Relaxed point defects in Mg4Zn7O11 (Cc)

Each is one defect in a periodic cell, named by the atoms that it adds and removes. Nearby atoms may have rearranged, and its site needn't be the most stable one. Unless it was free, the lattice is the bulk crystal's, which may come from another functional.

O in place of one Mg atom (Mg15O45Zn28, charge -2), loosely relaxed in r2SCAN:
88
Lattice="1.9137 5.6183 -8.0682 -1.9137 5.6183 8.0682 11.4545 -2.8092 0.0177" pbc="T T T"
O 8.592 3.698 -7.572
Zn 2.626 4.727 -6.655
Zn 5.681 3.761 -6.337
Zn 8.679 4.692 -5.922
O 12.304 1.865 -5.778
Zn 11.659 3.703 -5.44
O 3.879 3.764 -5.441
O 6.857 4.689 -5.043
Zn 6.331 6.571 -4.793
O 9.851 3.778 -4.648
Zn 9.343 1.839 -4.403
O 1.491 7.474 -4.266
Mg 12.402 0.955 -4.027
O 4.53 6.543 -3.962
Mg 4.014 4.686 -3.718
O 7.536 1.915 -3.574
O 10.714 1.266 -3.262
Mg 7.049 3.779 -3.325
O 10.633 6.469 -3.207
Mg 10.071 4.614 -2.915
O 2.255 4.663 -2.872
O 5.258 3.789 -2.522
Zn 1.61 6.499 -2.548
Zn 4.682 1.922 -2.234
Zn 4.665 7.497 -2.237
O 8.282 4.675 -2.097
Zn 7.71 1.018 -1.825
Zn 7.708 6.552 -1.822
O 11.299 3.766 -1.658
Zn 10.709 1.818 -1.473
O 2.877 1.895 -1.393
Zn 10.736 7.285 -1.446
O 2.882 7.457 -1.36
Zn 2.307 3.764 -1.127
Zn 2.407 9.369 -1.131
O 5.848 1.071 -0.951
O 5.899 6.568 -0.996
Zn 5.372 4.68 -0.769
O 8.937 1.901 -0.559
O 8.973 7.44 -0.601
Zn 8.428 3.798 -0.325
O 0.539 3.754 -0.25
O 0.614 9.281 -0.245
Mg 11.404 -0.917 0.021
Mg 0.02 7.446 0.04
O 3.684 10.32 0.016
O 3.575 4.686 0.078
Mg 3.092 0.93 0.308
O 6.604 3.785 0.448
Mg 3.061 6.546 0.357
Mg 6.092 7.505 0.72
Mg 6.076 1.929 0.766
O 9.698 4.715 0.87
O 9.683 -0.888 0.981
Mg 9.11 6.562 1.136
O 1.298 0.972 1.164
Mg 9.083 0.953 1.154
O 1.293 6.54 1.196
Zn 0.652 4.699 1.465
O 4.298 7.482 1.54
O 4.275 1.887 1.554
Zn 3.683 3.74 1.804
O 7.288 0.948 1.93
O 7.312 6.563 1.909
Zn 6.752 4.703 2.221
O 10.339 1.881 2.35
Zn 9.709 3.763 2.642
O 1.897 3.749 2.664
Zn 1.355 1.858 2.912
Zn 1.389 7.516 2.893
O 4.914 4.685 3.019
O 7.92 3.648 3.272
Zn 4.414 6.571 3.287
Zn 7.462 1.856 3.706
O -0.401 7.522 3.738
Mg -0.953 3.733 4.027
O 2.605 6.561 4.121
Mg 2.085 4.687 4.37
O 5.642 1.861 4.521
Mg 5.136 3.746 4.734
O 0.309 4.664 5.192
Zn -0.212 6.556 5.407
O 3.284 3.705 5.502
O 5.772 4.757 6.192
O 8.457 4.322 6.385
O 9.677 3.418 6.565
Zn 3.753 4.692 7.188
Zn 6.712 3.823 7.578

O in place of one Mg atom (Mg15O45Zn28, charge -4), loosely relaxed in r2SCAN:
88
Lattice="1.9137 5.6183 -8.0682 -1.9137 5.6183 8.0682 11.4545 -2.8092 0.0177" pbc="T T T"
O 5.507 4.782 -7.906
Zn 2.602 4.77 -6.515
Zn 5.667 3.757 -6.229
O 12.225 1.879 -5.75
Zn 8.84 4.59 -5.774
Zn 11.655 3.836 -5.523
O 3.847 3.756 -5.379
O 6.908 4.658 -5.014
O 9.945 3.439 -4.587
Zn 9.314 1.671 -4.381
O 1.505 7.553 -4.38
Mg 12.355 0.989 -4.017
O 4.209 6.516 -3.788
Mg 3.996 4.666 -3.659
O 7.548 1.884 -3.579
Mg 7.062 3.76 -3.311
O 10.618 0.863 -3.143
Mg 10.167 4.796 -3.137
O 2.184 4.631 -2.856
Zn 1.778 6.586 -2.706
O 10.794 6.659 -2.748
O 5.258 3.746 -2.5
Zn 4.616 1.905 -2.274
O 8.369 4.697 -2.2
Zn 4.683 7.499 -2.226
Zn 7.727 6.537 -1.899
Zn 7.688 0.934 -1.808
O 11.343 3.779 -1.832
O 5.836 0.663 -1.606
Zn 10.699 1.964 -1.488
O 2.839 1.893 -1.378
O 2.827 7.533 -1.31
Zn 10.802 7.643 -1.164
Zn 2.306 3.779 -1.107
Zn 2.415 9.448 -1.134
O 5.933 6.526 -1.021
Zn 5.386 4.621 -0.735
O 8.924 1.851 -0.598
O 8.902 7.495 -0.576
Zn 8.414 3.767 -0.431
O 0.515 3.814 -0.3
Mg 0.039 7.558 -0.159
Zn 5.569 -0.469 -0.136
O 0.653 9.416 -0.144
Mg 11.345 -0.808 0.041
O 3.566 4.732 0.079
Mg 2.926 0.988 0.365
O 6.693 3.856 0.413
Mg 3.002 6.581 0.361
O 6.616 9.217 0.528
O 9.721 4.752 0.745
Mg 6.056 7.4 0.728
O 9.559 -0.878 0.779
O 1.119 1.004 1.139
O 1.198 6.613 1.105
Mg 9.074 6.558 1.119
O 6.561 0.664 1.245
Mg 8.68 0.924 1.231
Zn 0.58 4.759 1.431
O 4.265 7.468 1.553
O 3.751 1.933 1.788
Zn 3.664 3.826 1.844
O 7.299 6.453 1.923
O 10.255 1.961 2.215
Zn 6.708 4.557 2.174
Zn 9.768 3.803 2.467
Zn 5.181 1.041 2.665
O 1.827 3.904 2.653
Zn 1.28 7.518 2.835
Zn 1.576 1.939 2.867
O 8.371 0.28 3.083
O 4.941 4.705 3.065
Zn 4.349 6.58 3.337
O 8.018 3.727 3.429
O -0.494 7.545 3.743
Mg 10.327 0.947 3.944
Zn 7.653 1.846 3.949
O 2.5 6.595 4.015
O 5.754 1.9 4.435
Mg 2.059 4.721 4.428
Mg 5.036 3.734 4.792
Mg 8.146 4.649 5.153
O 0.239 4.704 5.175
O 3.257 3.659 5.466
Zn -0.314 6.551 5.463
O 6.374 4.636 5.924
O 9.392 3.856 6.41
Zn 6.412 3.764 7.68

O in place of one Mg atom (Mg15O45Zn28, charge +1, atomic moments summing to 0.9 μB), loosely relaxed in r2SCAN:
88
Lattice="1.9137 5.6183 -8.0682 -1.9137 5.6183 8.0682 11.4545 -2.8092 0.0177" pbc="T T T"
O 5.526 4.679 -7.96
O 8.619 3.771 -7.581
Zn 2.615 4.66 -6.635
Zn 5.647 3.742 -6.234
O 12.268 1.869 -5.754
Zn 8.678 4.726 -5.849
Zn 11.8 3.721 -5.456
O 3.846 3.714 -5.386
O 6.884 4.684 -5.005
Zn 6.338 6.58 -4.767
O 9.975 3.766 -4.692
Zn 9.368 1.884 -4.437
O 1.494 7.525 -4.262
Mg 0.977 3.762 -4.046
O 4.56 6.562 -3.888
Mg 4.015 4.704 -3.704
O 7.585 1.906 -3.566
Mg 7.014 3.759 -3.28
O 10.637 0.936 -3.225
O 10.627 6.514 -3.172
Mg 10.082 4.668 -2.939
O 2.216 4.677 -2.838
O 5.211 3.763 -2.458
Zn 1.656 6.552 -2.544
Zn 4.707 1.861 -2.227
Zn 4.691 7.519 -2.183
O 8.291 4.686 -2.122
Zn 7.674 0.942 -1.85
Zn 7.728 6.558 -1.847
O 11.294 3.7 -1.703
Zn 10.591 1.902 -1.564
Zn 10.763 7.476 -1.445
O 2.901 1.85 -1.344
O 2.887 7.475 -1.33
Zn 2.608 3.722 -1.226
Zn 2.348 9.366 -1.084
O 5.909 0.946 -0.974
O 5.938 6.578 -0.968
Zn 5.398 4.709 -0.727
O 8.882 1.922 -0.625
O 8.961 7.501 -0.596
Zn 8.39 3.825 -0.361
O 0.533 9.3 -0.263
O 0.045 3.579 -0.036
Mg 0 7.438 0.004
O 11.163 -0.6 0.132
O 3.56 4.681 0.122
Mg 3.051 0.924 0.382
Mg 3.051 6.554 0.388
O 6.606 3.751 0.477
Mg 6.095 1.88 0.743
Mg 6.107 7.526 0.739
O 9.8 -0.772 0.797
O 9.677 4.694 0.85
Mg 9.135 1.114 1.12
Mg 9.124 6.556 1.11
O 1.251 6.502 1.185
O 1.395 0.814 1.37
O 4.314 7.495 1.547
O 4.315 1.867 1.557
Zn 0.682 4.709 1.645
Zn 3.739 3.715 1.847
O 7.369 0.956 1.922
O 7.335 6.566 1.917
Zn 6.739 4.707 2.191
O 10.334 1.913 2.411
Zn 9.776 3.795 2.608
O 1.95 3.741 2.719
Zn 1.38 7.465 2.931
Zn 1.386 1.864 2.96
O 4.952 4.687 3.057
Zn 4.433 6.577 3.28
O 7.965 3.763 3.404
Zn 7.49 1.86 3.689
O -0.403 7.516 3.783
Mg -0.951 3.78 4.1
O 2.639 6.541 4.129
Mg 2.127 4.678 4.443
O 5.685 1.89 4.509
Mg 5.15 3.752 4.769
Mg 8.158 4.7 5.114
O 0.345 4.675 5.251
Zn -0.26 6.541 5.521
O 3.381 3.753 5.615
O 6.391 4.713 5.958
O 9.378 3.623 6.136
Zn 3.49 4.67 7.349
Zn 6.525 3.75 7.631

O in place of one Mg atom (Mg15O45Zn28, charge -1, atomic moments summing to 0.9 μB), loosely relaxed in r2SCAN:
88
Lattice="1.9137 5.6183 -8.0682 -1.9137 5.6183 8.0682 11.4545 -2.8092 0.0177" pbc="T T T"
O 5.574 4.695 -8.023
O 8.529 3.696 -7.532
Zn 2.613 4.721 -6.635
Zn 5.668 3.754 -6.301
Zn 8.662 4.68 -5.862
O 12.283 1.858 -5.76
Zn 11.686 3.714 -5.47
O 3.862 3.768 -5.433
O 6.852 4.676 -5.012
Zn 6.328 6.563 -4.777
O 9.883 3.722 -4.643
Zn 9.354 1.794 -4.377
O 1.496 7.487 -4.299
Mg 12.391 0.933 -4.02
O 4.526 6.548 -3.946
Mg 4.005 4.686 -3.706
O 7.548 1.896 -3.552
Mg 7.037 3.759 -3.296
O 10.677 1.114 -3.191
O 10.634 6.487 -3.22
Mg 10.068 4.631 -2.931
O 2.232 4.665 -2.876
Zn 1.638 6.522 -2.58
O 5.243 3.778 -2.505
Zn 4.69 1.914 -2.213
Zn 4.68 7.508 -2.226
O 8.286 4.682 -2.1
O 10.472 -1.09 -1.917
Zn 7.719 0.979 -1.813
Zn 7.7 6.548 -1.823
O 11.313 3.777 -1.695
Zn 10.707 7.326 -1.485
O 2.867 1.887 -1.373
Zn 10.729 1.875 -1.45
O 2.882 7.472 -1.361
Zn 2.325 3.777 -1.127
Zn 2.396 9.374 -1.12
O 5.862 1.026 -0.954
O 5.902 6.571 -0.98
Zn 5.373 4.68 -0.76
O 8.942 1.901 -0.571
O 8.969 7.485 -0.607
O 0.551 3.77 -0.254
Zn 8.418 3.794 -0.33
O 0.574 9.35 -0.283
Mg 11.435 -0.884 0.024
Mg 0.024 7.478 0.006
O 3.579 4.687 0.088
Mg 3.087 0.929 0.334
O 6.601 3.767 0.448
Mg 3.055 6.548 0.356
Mg 6.083 1.906 0.766
O 9.702 4.722 0.839
Mg 6.063 7.481 0.752
O 9.684 -0.925 0.898
Mg 9.098 0.94 1.131
Mg 9.109 6.56 1.126
O 1.279 0.966 1.153
O 1.281 6.562 1.176
Zn 0.68 4.712 1.467
O 4.285 1.877 1.565
O 4.275 7.476 1.563
Zn 3.717 3.741 1.814
O 7.306 0.91 1.917
O 7.319 6.559 1.919
Zn 6.752 4.693 2.22
O 10.353 1.863 2.325
Zn 9.719 3.746 2.598
O 1.918 3.75 2.665
Zn 1.377 1.863 2.906
Zn 1.389 7.514 2.881
O 4.926 4.69 3.044
O 7.936 3.634 3.249
Zn 4.402 6.57 3.31
Zn 7.451 1.85 3.674
O -0.409 7.508 3.724
Mg -0.946 3.742 4.013
O 2.586 6.562 4.138
Mg 2.102 4.675 4.376
O 5.651 1.855 4.522
Mg 5.156 3.739 4.75
O 0.308 4.666 5.198
Zn -0.119 6.555 5.373
O 3.313 3.725 5.536
O 5.896 4.71 6.202
O 9.593 3.556 6.463
Zn 3.664 4.682 7.242
Zn 6.538 3.779 7.721

O in place of one Mg atom (Mg15O45Zn28, charge -3, atomic moments summing to 0.9 μB), loosely relaxed in r2SCAN:
88
Lattice="1.9137 5.6183 -8.0682 -1.9137 5.6183 8.0682 11.4545 -2.8092 0.0177" pbc="T T T"
O 5.452 4.696 -7.964
Zn 2.601 4.741 -6.537
Zn 5.658 3.763 -6.24
Zn 8.794 4.59 -5.865
O 12.231 1.866 -5.751
Zn 11.652 3.79 -5.535
O 3.855 3.763 -5.376
O 6.928 4.657 -5.048
O 9.907 3.458 -4.635
Zn 9.302 1.682 -4.356
O 1.49 7.543 -4.398
Mg 12.375 0.981 -4.017
O 4.302 6.551 -3.822
Mg 4.004 4.7 -3.666
O 7.527 1.859 -3.526
Mg 7.064 3.759 -3.324
O 10.631 0.876 -3.147
Mg 10.136 4.78 -3.144
O 2.193 4.663 -2.865
O 10.812 6.637 -2.821
Zn 1.728 6.591 -2.702
O 5.263 3.763 -2.515
Zn 4.661 1.91 -2.225
O 8.361 4.693 -2.198
Zn 4.66 7.505 -2.232
Zn 7.71 6.516 -1.875
O 11.321 3.783 -1.827
Zn 7.62 0.95 -1.729
Zn 10.71 1.952 -1.485
O 2.842 1.901 -1.389
O 2.829 7.533 -1.338
O 5.807 0.841 -1.169
Zn 10.761 7.612 -1.216
Zn 2.307 3.783 -1.123
Zn 2.286 9.411 -1.139
O 5.913 6.574 -1.02
Zn 5.378 4.646 -0.756
O 8.945 1.861 -0.59
O 8.883 7.497 -0.572
Zn 8.398 3.762 -0.421
O 0.52 3.804 -0.288
O 0.568 9.378 -0.157
Mg 11.459 4.7 -0.101
Mg 11.381 -0.84 0.036
O 3.561 4.743 0.065
Mg 3.004 0.951 0.323
O 6.679 3.905 0.403
Mg 3.01 6.593 0.352
O 6.579 9.278 0.463
Mg 6.073 7.424 0.736
O 9.582 -0.88 0.783
O 9.697 4.728 0.777
O 1.169 0.962 1.108
Mg 9.074 6.547 1.125
O 1.22 6.615 1.139
Mg 8.829 0.965 1.222
Zn 0.61 4.755 1.438
O 6.756 0.913 1.505
O 4.277 7.479 1.551
O 3.775 1.914 1.765
Zn 3.679 3.805 1.795
O 7.295 6.483 1.937
Zn 6.712 4.581 2.164
O 10.289 1.953 2.261
Zn 9.777 3.803 2.506
O 1.85 3.875 2.664
Zn 5.113 1.037 2.753
Zn 1.59 1.899 2.819
Zn 1.331 7.517 2.883
O 8.252 0.301 3.022
O 4.927 4.683 3.055
Zn 4.384 6.574 3.31
O 8.006 3.757 3.443
O -0.461 7.537 3.754
Zn 7.643 1.892 3.939
Mg 10.414 0.96 3.977
O 2.563 6.58 4.082
Mg 2.053 4.717 4.406
O 5.746 1.898 4.472
Mg 5.074 3.722 4.76
O 0.262 4.711 5.189
Mg 8.122 4.68 5.17
Zn -0.318 6.563 5.482
O 3.296 3.749 5.57
O 6.329 4.673 5.932
O 9.365 3.834 6.398
Zn 3.45 4.678 7.36
Zn 6.435 3.777 7.676

O in place of one Zn atom (Mg16O45Zn27, charge +2), loosely relaxed in r2SCAN:
88
Lattice="1.9137 5.6183 -8.0682 -1.9137 5.6183 8.0682 11.4545 -2.8092 0.0177" pbc="T T T"
O 5.515 4.697 -7.957
O 8.539 3.722 -7.581
Zn 2.617 4.705 -6.577
Zn 5.65 3.741 -6.249
Zn 8.682 4.692 -5.87
O 12.273 1.859 -5.722
Zn 11.722 3.734 -5.492
O 3.864 3.761 -5.37
O 6.887 4.683 -5.006
Zn 6.334 6.534 -4.855
O 9.906 3.714 -4.668
Zn 9.373 1.837 -4.385
O 1.503 7.496 -4.284
Mg 0.966 3.768 -4.015
O 4.618 6.582 -3.913
Mg 4.025 4.711 -3.658
O 7.585 1.88 -3.543
Mg 7.043 3.744 -3.289
O 10.623 0.873 -3.198
Mg 10.078 4.655 -2.961
O 10.75 6.467 -3.031
O 2.235 4.693 -2.85
Zn 1.653 6.548 -2.564
O 5.259 3.761 -2.482
Zn 4.671 1.905 -2.201
Zn 4.678 7.529 -2.175
O 8.3 4.689 -2.122
Zn 7.712 0.974 -1.797
O 11.302 3.733 -1.729
Zn 7.8 6.513 -1.742
Zn 10.755 1.869 -1.478
Zn 10.785 7.498 -1.437
O 2.885 1.887 -1.336
O 2.884 7.494 -1.331
Zn 2.345 3.769 -1.121
Zn 2.346 9.391 -1.1
O 5.902 0.944 -0.999
O 5.979 6.577 -1.013
Zn 5.367 4.692 -0.771
O 8.978 1.886 -0.599
O 8.976 7.509 -0.573
Zn 8.445 3.764 -0.379
Zn 8.437 -1.836 -0.294
O 0.542 3.736 -0.279
O 0.562 9.367 -0.223
Mg 0.049 1.854 0.032
Mg 0.029 7.491 -0.049
O 3.591 4.711 0.104
Mg 3.065 0.943 0.37
O 6.636 3.752 0.444
Mg 3.018 6.564 0.396
Mg 6.074 1.895 0.704
Mg 6.092 7.483 0.745
O 9.69 4.7 0.838
O 9.719 -0.92 0.865
Mg 9.135 0.934 1.121
Mg 9.137 6.558 1.142
O 1.299 0.944 1.226
O 1.213 6.568 1.223
Zn 0.72 4.657 1.441
O 4.311 1.904 1.562
O 4.301 7.489 1.552
O 7.299 0.839 1.752
Zn 3.68 3.747 1.819
O 7.333 6.503 1.943
Zn 6.595 4.726 2.094
O 10.365 1.845 2.332
Zn 10.118 3.717 2.421
O 1.921 3.749 2.701
Zn 1.385 1.863 2.956
O 4.901 4.72 3.049
Zn 1.397 7.515 2.956
Zn 4.401 6.628 3.307
O 7.507 3.526 3.646
O 7.172 2.161 3.794
O -0.452 7.497 3.793
Mg -0.931 3.764 4.049
O 2.621 6.562 4.15
O 5.834 2.007 4.448
Mg 2.106 4.69 4.416
Mg 5.142 3.904 4.799
O 0.329 4.686 5.234
Mg 8.153 4.675 5.28
Zn -0.249 6.538 5.526
O 3.376 3.752 5.59
O 6.371 4.719 6.048
O 9.415 3.746 6.396
Zn 3.48 4.673 7.338

O in place of one Zn atom (Mg16O45Zn27, charge -2), loosely relaxed in r2SCAN:
88
Lattice="1.9137 5.6183 -8.0682 -1.9137 5.6183 8.0682 11.4545 -2.8092 0.0177" pbc="T T T"
O 5.48 4.719 -7.944
O 8.501 3.866 -7.547
Zn 2.636 4.708 -6.547
Zn 5.703 3.73 -6.254
Zn 8.697 4.724 -5.807
O 12.272 1.889 -5.678
Zn 11.679 3.753 -5.425
O 3.928 3.768 -5.323
O 6.881 4.705 -4.972
Zn 6.291 6.569 -4.769
O 9.872 3.688 -4.596
Zn 9.371 1.815 -4.365
O 1.483 7.521 -4.242
Mg 0.961 3.76 -3.987
O 4.517 6.572 -3.905
Mg 4.017 4.704 -3.624
O 7.569 1.88 -3.523
Mg 7.057 3.75 -3.276
O 10.628 0.916 -3.165
Mg 10.112 4.643 -2.852
O 2.23 4.676 -2.807
O 5.271 3.76 -2.466
Zn 1.635 6.549 -2.526
O 10.992 6.408 -2.443
Zn 4.666 1.9 -2.244
Zn 4.642 7.553 -2.187
O 8.294 4.67 -2.078
Zn 7.714 0.931 -1.802
Zn 7.733 6.544 -1.837
O 11.305 3.631 -1.657
Zn 10.75 1.781 -1.408
O 2.916 1.887 -1.335
O 2.861 7.529 -1.339
Zn 2.313 3.744 -1.066
Zn 2.198 9.438 -1.076
O 5.896 0.967 -1.019
O 5.844 6.543 -1.023
Zn 5.37 4.682 -0.734
O 8.944 1.852 -0.553
Zn 8.437 -1.802 -0.328
Zn 8.441 3.763 -0.331
O 8.397 7.523 -0.349
O 0.547 3.722 -0.168
Mg 0.038 7.463 -0.003
O 0.627 9.26 -0.026
Mg 11.441 -0.978 0.063
O 3.581 4.699 0.128
Mg 3.02 0.948 0.382
Mg 3.122 6.6 0.369
O 6.618 3.742 0.476
Mg 6.364 7.522 0.627
Mg 6.042 1.888 0.684
O 9.668 -0.896 0.921
O 9.698 4.685 0.86
Mg 9.186 6.573 1.11
Mg 9.125 0.962 1.203
O 1.329 6.549 1.201
O 1.269 0.977 1.253
Zn 0.717 4.717 1.516
O 4.449 7.506 1.51
O 4.286 1.877 1.56
Zn 3.725 3.746 1.844
O 7.272 0.981 1.852
O 7.372 6.51 2.001
Zn 6.753 4.699 2.194
O 10.39 1.896 2.386
Zn 9.828 3.764 2.599
O 1.959 3.763 2.729
Zn 1.394 7.523 2.906
Zn 1.347 1.902 2.974
O 4.966 4.671 3.077
Zn 4.474 6.594 3.245
O 8.003 3.783 3.426
Zn 7.286 1.987 3.544
O -0.383 7.528 3.773
O 2.674 6.575 4.099
O 8.516 0.667 4.178
Mg -0.976 3.796 4.157
Mg 2.116 4.73 4.421
O 5.603 1.91 4.523
Mg 5.111 3.775 4.819
O 0.369 4.729 5.243
Mg 8.171 4.663 5.178
Zn -0.33 6.542 5.547
O 3.339 3.788 5.614
O 6.374 4.696 5.976
O 9.441 3.977 6.375
Zn 3.43 4.704 7.359

O in place of one Zn atom (Mg16O45Zn27, charge -4), loosely relaxed in r2SCAN:
88
Lattice="1.9137 5.6183 -8.0682 -1.9137 5.6183 8.0682 11.4545 -2.8092 0.0177" pbc="T T T"
O 8.492 3.717 -7.573
Zn 2.578 4.848 -6.4
Zn 5.603 3.775 -6.268
Zn 8.723 4.752 -5.739
O 12.167 2.013 -5.626
Zn 11.777 3.939 -5.465
O 3.839 3.79 -5.336
O 6.718 4.705 -5.004
O 10.736 5.415 -4.837
Zn 9.229 1.605 -4.293
O 9.111 3.479 -4.328
O 1.767 7.509 -4.271
Mg 12.384 1.02 -3.94
O 4.634 6.607 -3.934
Mg 4.148 4.745 -3.676
O 7.386 1.665 -3.418
Mg 7.278 3.681 -3.391
O 10.612 0.849 -3.11
Mg 10.079 4.688 -3.078
O 2.32 4.69 -2.87
Zn 1.662 6.563 -2.59
O 5.37 3.757 -2.521
Zn 4.664 1.937 -2.346
O 11.18 6.095 -2.298
Zn 4.743 7.577 -2.237
O 8.297 4.735 -2.027
O 11.303 3.543 -1.825
Zn 7.773 6.602 -1.828
Zn 7.657 0.895 -1.639
Zn 10.659 1.802 -1.367
O 2.868 1.896 -1.409
O 2.896 7.564 -1.377
Zn 10.773 7.584 -1.261
O 5.749 0.97 -1.051
Zn 2.359 3.789 -1.134
Zn 2.206 9.429 -1.144
O 5.9 6.621 -0.945
Zn 5.442 4.729 -0.828
O 8.919 1.839 -0.452
O 8.938 7.548 -0.508
Zn 8.38 -1.799 -0.285
O 0.604 3.757 -0.253
Zn 8.452 3.766 -0.341
Mg 11.414 4.856 -0.323
Mg 0.052 1.912 -0.016
O 3.619 4.757 0.037
O 0.615 9.502 0.034
O 3.545 10.316 0.07
Mg 3.047 0.945 0.305
Mg 3.026 6.61 0.31
O 6.598 3.779 0.431
Mg 5.946 1.956 0.628
O 9.745 -0.892 0.744
O 9.729 4.778 0.78
Mg 6.066 7.499 0.791
O 1.201 6.658 1.02
O 1.304 1.026 1.188
Mg 9.111 6.596 1.184
Zn 0.631 4.798 1.437
Mg 8.944 0.85 1.475
O 4.199 1.938 1.513
O 7.028 0.829 1.566
O 4.249 7.492 1.564
Zn 3.722 3.81 1.765
O 7.297 6.515 1.932
Zn 6.764 4.601 2.209
O 10.386 1.944 2.378
Zn 9.756 3.778 2.521
O 1.957 3.878 2.616
Zn 1.286 7.549 2.769
Zn 1.553 1.965 2.913
O 4.94 4.68 3.029
Zn 4.606 1.014 3.258
Zn 4.327 6.538 3.288
O 8.055 3.902 3.397
O -0.439 7.602 3.729
O 2.491 6.582 4.031
Mg 10.301 0.824 4.111
Mg 2.012 4.718 4.376
O 5.526 1.936 4.635
Mg 5.123 3.777 4.773
Mg 8.126 4.605 5.158
O 0.251 4.714 5.176
Zn -0.282 6.57 5.402
O 3.305 3.861 5.565
O 6.348 4.678 6.005
O 9.422 3.783 6.366
Zn 3.457 4.686 7.371

O in place of one Zn atom (Mg16O45Zn27, charge +1, atomic moments summing to 0.9 μB), loosely relaxed in r2SCAN:
88
Lattice="1.9137 5.6183 -8.0682 -1.9137 5.6183 8.0682 11.4545 -2.8092 0.0177" pbc="T T T"
O 5.517 4.699 -7.955
O 8.533 3.707 -7.579
Zn 2.62 4.702 -6.574
Zn 5.654 3.747 -6.243
Zn 8.68 4.671 -5.858
O 12.272 1.853 -5.722
Zn 11.726 3.733 -5.49
O 3.866 3.76 -5.361
O 6.883 4.69 -4.992
Zn 6.345 6.552 -4.847
O 9.915 3.705 -4.655
Zn 9.373 1.831 -4.381
O 1.515 7.492 -4.292
Mg 0.965 3.764 -4.016
O 4.618 6.579 -3.912
Mg 4.03 4.713 -3.656
O 7.584 1.883 -3.538
Mg 7.047 3.747 -3.284
O 10.625 0.864 -3.196
Mg 10.088 4.651 -2.951
O 10.784 6.437 -3.019
O 2.236 4.688 -2.854
Zn 1.653 6.551 -2.565
O 5.262 3.759 -2.479
Zn 4.666 1.902 -2.208
Zn 4.683 7.532 -2.178
O 8.303 4.693 -2.12
Zn 7.707 0.975 -1.786
Zn 7.807 6.536 -1.784
O 11.305 3.721 -1.719
Zn 10.758 1.859 -1.473
Zn 10.783 7.495 -1.438
O 2.881 1.886 -1.339
O 2.887 7.496 -1.334
Zn 2.344 3.771 -1.119
Zn 2.341 9.393 -1.095
O 5.892 0.952 -0.998
O 5.985 6.572 -1.022
Zn 5.373 4.692 -0.766
O 8.98 1.89 -0.594
O 8.973 7.505 -0.578
Zn 8.441 3.767 -0.379
Zn 8.43 -1.841 -0.288
O 0.545 3.725 -0.272
O 0.561 9.361 -0.214
Mg 0.051 1.847 0.03
Mg 0.027 7.492 -0.049
O 3.588 4.715 0.101
Mg 3.069 0.943 0.368
O 6.634 3.748 0.448
Mg 3.019 6.567 0.391
Mg 6.079 1.888 0.714
Mg 6.091 7.475 0.735
O 9.687 4.7 0.842
O 9.726 -0.925 0.865
Mg 9.131 0.926 1.12
Mg 9.135 6.561 1.135
O 1.303 0.94 1.219
O 1.214 6.564 1.215
Zn 0.718 4.656 1.443
O 4.3 7.493 1.546
O 4.309 1.906 1.556
O 7.303 0.812 1.727
Zn 3.682 3.752 1.819
O 7.333 6.507 1.941
Zn 6.598 4.723 2.108
O 10.361 1.842 2.333
Zn 10.084 3.709 2.429
O 1.919 3.752 2.7
Zn 1.39 7.516 2.945
Zn 1.397 1.86 2.952
O 4.89 4.731 3.051
Zn 4.398 6.635 3.306
O 7.523 3.581 3.631
O 7.167 2.201 3.787
O -0.459 7.493 3.786
Mg -0.927 3.753 4.051
O 2.61 6.565 4.143
O 5.811 2.036 4.45
Mg 2.108 4.692 4.413
Mg 5.138 3.917 4.798
O 0.332 4.688 5.231
Mg 8.143 4.666 5.274
Zn -0.252 6.536 5.523
O 3.373 3.76 5.591
O 6.367 4.723 6.055
O 9.412 3.747 6.391
Zn 3.488 4.674 7.347
